Relaxed structures from a DFT study of rutile TiO2; (110) film strained 50% of the way to the lattice of MoO2

They can include metastable forms, forms that only their symmetry keeps from distorting, and reference structures, such as a clean host or a free molecule. Many lattices were held, and may come from another functional. Learned potentials proposed many of the starting structures, and made any amorphous part.

A crystal, started in the rutile structure (TiO2), loosely relaxed in PBEsol while clamped as a (110) film:
{"group": "Amm2", "cell": {"a": 2.856, "b": 6.545, "c": 6.674}, "sites": [["O", "2a", 0, 0, 0.1885], ["O", "2a", 0, 0, 0.7988], ["O", "4e", 0.5, 0.1955, 0.4943], ["Ti", "2a", 0, 0, 0.5108], ["Ti", "2b", 0.5, 0, 0.003]]}
